CaMnCr4Se8 (F-43m)

This crystal was derived from MgMnCr4Se8 (F-43m; itself a constructed crystal) by replacing Mg by Ca.

Method
We optimised the atoms and lattice with plane-wave r2SCAN in our DFT code, keeping the symmetry. For comparison we relaxed it with the hybrid HSE06 (our DFT code) and PBEsol (our DFT code).

Computing times, on virtual CPUs of a shared Intel Xeon server
Method | k-points | One run
r2SCAN (our DFT code) | 5×5×5 | 3.1 min on 2 CPUs
PBEsol (our DFT code) | 5×5×5 | 3.8 min on 1 CPU
mBEEF (VASP) | 5×5×5 | not given
r2SCAN (our DFT code, second run) | 5×5×5 | 1.7 min on 2 CPUs
B3PW91 (VASP) | 3×3×3 | not given
HSE06 (our DFT code) | 5×5×5 | 1.9 min on 16 CPUs
HSE06 (VASP) | 3×3×3 | not given
PBEsol+DMFT (w2dynamics) | 6×6×6 | not given
One run is the wall time to compute the 14-atom cell from scratch, at fixed geometry with those k-points, plus any analysis of its bands, orbitals and charges, which differs between methods. DMFT's k-points and times are for primitive cells, which can have fewer atoms, and one run covers its bands and all the iterations of its loop.

The formation energy's elemental references include antiferromagnetic fcc Mn. Bulk CaMnCr4Se8 was computed with parallel spins. At its relaxed geometry under PBEsol, the lower of two antiparallel starts ends within 15 meV per magnetic atom, so the true order is left open.

Structure
The crystal is cubic (F-43m). Its primitive cell in extended XYZ format, in Å:
14
Lattice="0 5.4393 5.4393 5.4393 0 5.4393 5.4393 5.4393 0" pbc="T T T"
Ca 0 0 0
Cr 6.805 4.074 6.805
Cr 6.805 6.805 4.074
Cr 4.074 4.074 4.074
Cr 4.074 6.805 6.805
Mn 8.159 8.159 8.159
Se 4.2 6.678 4.2
Se 4.2 4.2 6.678
Se 6.678 6.678 6.678
Se 6.678 4.2 4.2
Se 3.884 1.556 3.884
Se 3.884 3.884 1.556
Se 1.556 1.556 1.556
Se 1.556 3.884 3.884

Stability
At 0 K, r2SCAN finds no imaginary vibration at the zone centre.

Properties
Property | Method and value
Band gap (eV) | r2SCAN gives 0.92, HSE06 gives 1.35, PBEsol gives 0.60
Formation energy (eV/atom) | r2SCAN gives −1.009, HSE06 gives −1.041, PBEsol gives −0.587
Spin moment per atom (μB) | r2SCAN gives 1.21, HSE06 gives 1.21, PBEsol gives 1.21
Volume per atom (Å³) | r2SCAN gives 22.99, HSE06 gives 23.08, PBEsol gives 22.03

In r2SCAN the conduction edge is mainly Cr d. The hybrid B3PW91 in the program VASP disagrees on the band gap, giving 1.70 eV. Dynamical mean-field theory (PBEsol+DMFT in w2dynamics; U = 4.5 eV and J = 0.7 eV on Cr d; U = 6 eV and J = 0.76 eV on Mn d; a static U of 3 eV on Se p) describes the paramagnet at 600 K. Such results depend on U and J, and a gap is typically 0.6 eV off. The paramagnet is an insulator, whose states are 43% Cr and Mn d just below the gap and 52% just above. It has a gap of about 1.2 eV and unscreened d moments of up to 4.8 μB.